Relaxed structures from a DFT study of the aqueous equilibrium [Au(H2O)4]³⁺ + C3H3N2⁻ ⇌ [Au(C3H4N2)(OH)(H2O)2]²⁺ + H2O; ligand, in any protonation state: pyrazole

They can include metastable forms and fragments. Learned potentials proposed many of the starting structures.

A dissolved species (1 Au, 3 C, 9 H, 2 N and 3 O atoms, charge +2, singlet), relaxed in B3LYP-D4 in a continuum of water:
18
pbc="F F F"
Au 0.285 1.183 0.232
C -0.114 -2.517 -1.484
C -1.091 -2.704 -0.507
C -1.126 -1.513 0.224
N -0.217 -0.668 -0.297
N 0.389 -1.285 -1.326
H 0.255 -3.168 -2.274
H -1.702 -3.588 -0.344
H -1.741 -1.22 1.071
O 0.783 3.106 0.727
O 1.561 1.172 -1.241
O -1.164 1.191 1.721
H -0.852 0.771 2.547
H 2.445 1.254 -0.837
H 1.39 3.509 0.074
H 1.118 -0.783 -1.843
H 1.229 3.166 1.596
H -1.448 2.095 1.962

A dissolved species (1 Au, 3 C, 9 H, 2 N and 3 O atoms, charge +2, singlet), relaxed in B3LYP-D4 in a continuum of water:
18
pbc="F F F"
Au 1.015 -0.309 -0.636
C -1.983 -0.042 2.146
C -2.273 1.162 1.506
C -1.332 1.28 0.478
N -0.53 0.2 0.512
N -0.932 -0.592 1.521
H -2.445 -0.542 2.995
H -3.063 1.867 1.751
H -1.188 2.062 -0.263
O 1.227 -1.878 0.5
O 0.831 1.438 -1.744
O 2.633 -0.837 -1.773
H 1.116 -2.655 -0.079
H -0.425 -1.465 1.696
H 0.133 1.377 -2.427
H 1.657 1.661 -2.217
H 3.182 -1.514 -1.327
H 2.377 -1.214 -2.639

A dissolved species (1 Au, 3 C, 9 H, 2 N and 3 O atoms, charge +2, singlet), relaxed in B3LYP-D4 in a continuum of water:
18
pbc="F F F"
Au -1.004 -0.569 0.438
C 2.537 1.459 0.054
C 2.13 1.622 -1.27
C 0.889 0.985 -1.364
N 0.582 0.473 -0.158
N 1.583 0.764 0.69
H 3.429 1.787 0.584
H 2.661 2.137 -2.066
H 0.215 0.869 -2.21
O -2.649 -1.612 1.074
O -1.856 -0.437 -1.452
O -0.23 -0.571 2.226
H 1.515 0.45 1.663
H -2.709 -1.654 2.05
H -1.542 -1.14 -2.054
H -2.829 -0.52 -1.415
H -2.653 -2.537 0.755
H -0.068 -1.505 2.455

A dissolved species (1 Au, 3 C, 9 H, 2 N and 3 O atoms, charge +2, singlet), relaxed in B3LYP-D4 in a continuum of water:
18
pbc="F F F"
Au 0.581 0.737 -0.876
C -1.488 -1.483 1.894
C -0.613 -2.495 1.506
C 0.211 -1.927 0.53
N -0.157 -0.646 0.351
N -1.186 -0.387 1.181
H -2.299 -1.462 2.62
H -0.577 -3.515 1.879
H 1.029 -2.354 -0.044
O 2.095 -0.398 -1.318
O 1.336 2.113 -2.192
O -1.063 1.945 -0.464
H 1.352 3.022 -1.829
H -1.698 1.977 -1.206
H 2.664 -0.42 -0.526
H -0.815 2.871 -0.269
H -1.628 0.534 1.196
H 2.257 1.889 -2.434

A dissolved species with 12 outer waters (1 Au, 3 C, 33 H, 2 N and 15 O atoms, charge +2, singlet), relaxed in B3LYP-D4 in a continuum of water:
54
pbc="F F F"
Au -0.041 1.222 -0.039
C -2.146 1.17 3.504
C -2.191 2.55 3.309
C -1.517 2.772 2.105
N -1.099 1.589 1.619
N -1.481 0.624 2.476
H -2.542 0.539 4.298
H -2.65 3.296 3.952
H -1.309 3.693 1.568
O 0.425 -0.515 0.718
O -0.53 3.07 -0.749
O 1.032 0.862 -1.713
H 0.238 -1.221 0.045
H -1.295 -0.395 2.318
H -1.322 2.958 -1.387
H 0.266 3.484 -1.244
H 1.952 0.515 -1.459
H 0.562 0.152 -2.279
O -0.29 -0.932 -2.982
H -0.039 -1.221 -3.873
H -0.181 -1.711 -2.369
O -1.468 -2.142 2.431
H -1.882 -2.255 1.55
H -0.573 -2.538 2.365
O 0.999 -4.793 0.134
H 1.885 -5.01 -0.192
H 1.144 -4.334 0.997
O -2.761 -2.148 -0.1
H -3.499 -2.743 -0.302
H -2.849 -1.392 -0.727
O 1.181 -3.246 2.396
H 1.453 -3.641 3.238
H 1.867 -2.575 2.183
O 3.41 0.165 -0.917
H 3.368 -0.386 -0.095
H 4.026 -0.276 -1.523
O 2.861 -1.147 1.44
H 1.949 -0.791 1.231
H 3.189 -0.612 2.179
O -2.604 2.624 -2.201
H -2.693 1.637 -2.176
H -2.513 2.851 -3.139
O 1.559 4.131 -1.808
H 2.306 3.685 -1.326
H 1.683 3.906 -2.742
O -0.189 -2.592 -0.95
H -1.127 -2.647 -0.653
H 0.256 -3.425 -0.655
O -2.767 -0.118 -2.05
H -1.939 -0.411 -2.502
H -3.485 -0.382 -2.647
O 3.461 2.896 -0.329
H 3.556 1.941 -0.542
H 4.356 3.263 -0.386
